Relaxed crystal structures

Cd2ZnO3 (Imm2), relaxed in r2SCAN+rVV10:
{"group": "Imm2", "cell": {"a": 3.405, "b": 10.381, "c": 4.907}, "sites": [["Cd", "4d", 0, 0.3369, 0], ["Zn", "2a", 0, 0, 0.0051], ["O", "2b", 0, 0.5, 0.7159], ["O", "4d", 0, 0.1547, 0.7781]]}

YZnAsO (R-3m), relaxed in r2SCAN+rVV10:
{"group": "R-3m", "cell": {"a": 3.935, "c": 30.781}, "sites": [["Y", "6c", 0, 0, 0.3782], ["Zn", "6c", 0, 0, 0.1951], ["As", "6c", 0, 0, 0.1105], ["O", "6c", 0, 0, 0.306]]}

ZnSi2As2 (I41/amd), relaxed in r2SCAN+rVV10:
{"group": "I4_1/amd", "origin": 1, "cell": {"a": 3.889, "c": 27.865}, "sites": [["Zn", "4a", 0, 0, 0], ["As", "8e", 0, 0, 0.1988], ["Si", "8e", 0, 0, 0.3986]]}

ZnSi3As2 (P-3m1), relaxed in r2SCAN+rVV10:
{"group": "P-3m1", "cell": {"a": 3.923, "c": 18.969}, "sites": [["Zn", "2d", "2/3", "1/3", 0.062], ["As", "2d", "1/3", "2/3", 0.0886], ["Si", "2d", "1/3", "2/3", 0.2129], ["Si", "2c", 0, 0, 0.252], ["Si", "2c", 0, 0, 0.3756], ["As", "2d", "2/3", "1/3", 0.4281]]}

ZnSi3SbAs (P-3m1), relaxed in r2SCAN+rVV10:
{"group": "P-3m1", "cell": {"a": 4.009, "c": 20.022}, "sites": [["Zn", "2d", "2/3", "1/3", 0.0627], ["As", "2d", "1/3", "2/3", 0.0831], ["Si", "2d", "1/3", "2/3", 0.2014], ["Si", "2c", 0, 0, 0.2373], ["Si", "2c", 0, 0, 0.3543], ["Sb", "2d", "2/3", "1/3", 0.414]]}

Y2ZnAlSiAsO2 (R3m), relaxed in r2SCAN+rVV10:
{"group": "R3m", "cell": {"a": 3.941, "c": 30.868}, "sites": [["Y", "3a", 0, 0, 0.3782], ["Y", "3a", 0, 0, 0.622], ["Zn", "3a", 0, 0, 0.1935], ["Al", "3a", 0, 0, 0.805], ["Si", "3a", 0, 0, 0.1122], ["As", "3a", 0, 0, 0.89], ["O", "3a", 0, 0, 0.3059], ["O", "3a", 0, 0, 0.6938]]}

Y2ZnGaSiAsO2 (R3m), relaxed in r2SCAN+rVV10:
{"group": "R3m", "cell": {"a": 3.928, "c": 31.081}, "sites": [["Y", "3a", 0, 0, 0.3782], ["Y", "3a", 0, 0, 0.6226], ["Zn", "3a", 0, 0, 0.1962], ["Ga", "3a", 0, 0, 0.804], ["Si", "3a", 0, 0, 0.1142], ["As", "3a", 0, 0, 0.8919], ["O", "3a", 0, 0, 0.3072], ["O", "3a", 0, 0, 0.6948]]}

CaYZnGaAs2O2 (R3m), relaxed in r2SCAN+rVV10:
{"group": "R3m", "cell": {"a": 3.932, "c": 32.645}, "sites": [["Ca", "3a", 0, 0, 0.378], ["Y", "3a", 0, 0, 0.6313], ["Zn", "3a", 0, 0, 0.2069], ["Ga", "3a", 0, 0, 0.8155], ["As", "3a", 0, 0, 0.1201], ["As", "3a", 0, 0, 0.8942], ["O", "3a", 0, 0, 0.3063], ["O", "3a", 0, 0, 0.6965]]}

SrLaZnGaSbAsO2 (R3m), relaxed in r2SCAN+rVV10:
{"group": "R3m", "cell": {"a": 4.156, "c": 34.838}, "sites": [["Sr", "3a", 0, 0, 0.3823], ["La", "3a", 0, 0, 0.634], ["Zn", "3a", 0, 0, 0.2218], ["Ga", "3a", 0, 0, 0.8234], ["Sb", "3a", 0, 0, 0.1267], ["As", "3a", 0, 0, 0.8965], ["O", "3a", 0, 0, 0.3094], ["O", "3a", 0, 0, 0.6976]]}

CaScZnGaAs2O2 (R3m), relaxed in r2SCAN:
{"group": "R3m", "cell": {"a": 3.884, "c": 32.235}, "sites": [["Ca", "3a", 0, 0, 0.3763], ["Sc", "3a", 0, 0, 0.6326], ["Zn", "3a", 0, 0, 0.208], ["Ga", "3a", 0, 0, 0.8155], ["As", "3a", 0, 0, 0.1184], ["As", "3a", 0, 0, 0.8953], ["O", "3a", 0, 0, 0.3046], ["O", "3a", 0, 0, 0.6924]]}

Y2ZnGaGeAsO2 (R3m), relaxed in r2SCAN+rVV10:
{"group": "R3m", "cell": {"a": 3.945, "c": 31.091}, "sites": [["Y", "3a", 0, 0, 0.3775], ["Y", "3a", 0, 0, 0.6222], ["Zn", "3a", 0, 0, 0.1961], ["Ga", "3a", 0, 0, 0.8045], ["Ge", "3a", 0, 0, 0.1123], ["As", "3a", 0, 0, 0.8915], ["O", "3a", 0, 0, 0.3066], ["O", "3a", 0, 0, 0.6941]]}

Lu2ZnGaGeAsO2 (R3m), relaxed in r2SCAN:
{"group": "R3m", "cell": {"a": 3.907, "c": 30.773}, "sites": [["Lu", "3a", 0, 0, 0.3765], ["Lu", "3a", 0, 0, 0.6227], ["Zn", "3a", 0, 0, 0.1958], ["Ga", "3a", 0, 0, 0.8042], ["Ge", "3a", 0, 0, 0.1108], ["As", "3a", 0, 0, 0.8927], ["O", "3a", 0, 0, 0.3066], ["O", "3a", 0, 0, 0.6936]]}

La2ZnGaSiAsO2 (R3m), relaxed in r2SCAN:
{"group": "R3m", "cell": {"a": 4.09, "c": 32.403}, "sites": [["La", "3a", 0, 0, 0.381], ["La", "3a", 0, 0, 0.6209], ["Zn", "3a", 0, 0, 0.1971], ["Ga", "3a", 0, 0, 0.8044], ["Si", "3a", 0, 0, 0.118], ["As", "3a", 0, 0, 0.8886], ["O", "3a", 0, 0, 0.3077], ["O", "3a", 0, 0, 0.6955]]}

LaYZnGaGeAsO2 (R3m), relaxed in r2SCAN+rVV10:
{"group": "R3m", "cell": {"a": 4.02, "c": 31.718}, "sites": [["Y", "3a", 0, 0, 0.3775], ["La", "3a", 0, 0, 0.6199], ["Zn", "3a", 0, 0, 0.1934], ["Ga", "3a", 0, 0, 0.8012], ["Ge", "3a", 0, 0, 0.111], ["As", "3a", 0, 0, 0.8865], ["O", "3a", 0, 0, 0.3081], ["O", "3a", 0, 0, 0.6954]]}

LaYZnGaGeAsO2 (R3m), relaxed in r2SCAN:
{"group": "R3m", "cell": {"a": 4.041, "c": 31.754}, "sites": [["La", "3a", 0, 0, 0.38], ["Y", "3a", 0, 0, 0.6226], ["Zn", "3a", 0, 0, 0.1999], ["Ga", "3a", 0, 0, 0.8078], ["Ge", "3a", 0, 0, 0.1174], ["As", "3a", 0, 0, 0.8929], ["O", "3a", 0, 0, 0.3056], ["O", "3a", 0, 0, 0.6926]]}
